Relaxed crystal structures

Ba3V2O8 (R-3m), relaxed in r2SCANh:
{"group": "R-3m", "cell": {"a": 5.781, "c": 21.289}, "sites": [["Ba", "3a", 0, 0, 0], ["Ba", "6c", 0, 0, 0.205], ["V", "6c", 0, 0, 0.4071], ["O", "6c", 0, 0, 0.3278], ["O", "18h", 0.1606, 0.8394, 0.5658]]}

Ca3V2O8 (C2/m), relaxed in r2SCAN:
{"group": "C2/m", "cell": {"a": 9.641, "b": 5.579, "c": 7.209, "beta": 120.23}, "sites": [["Ca", "2a", 0, 0, 0], ["Ca", "4i", 0.212, 0, 0.5857], ["V", "4i", 0.4081, 0, 0.2083], ["O", "4i", 0.3045, 0, 0.9391], ["O", "4i", 0.2747, 0, 0.2982], ["O", "8j", 0.5331, 0.2461, 0.2985]]}

Ba3V2S8 (R-3m), relaxed in r2SCAN:
{"group": "R-3m", "cell": {"a": 6.715, "c": 26.309}, "sites": [["Ba", "3a", 0, 0, 0], ["Ba", "6c", 0, 0, 0.2097], ["V", "6c", 0, 0, 0.4078], ["S", "6c", 0, 0, 0.3269], ["S", "18h", 0.1713, 0.8287, 0.5628]]}
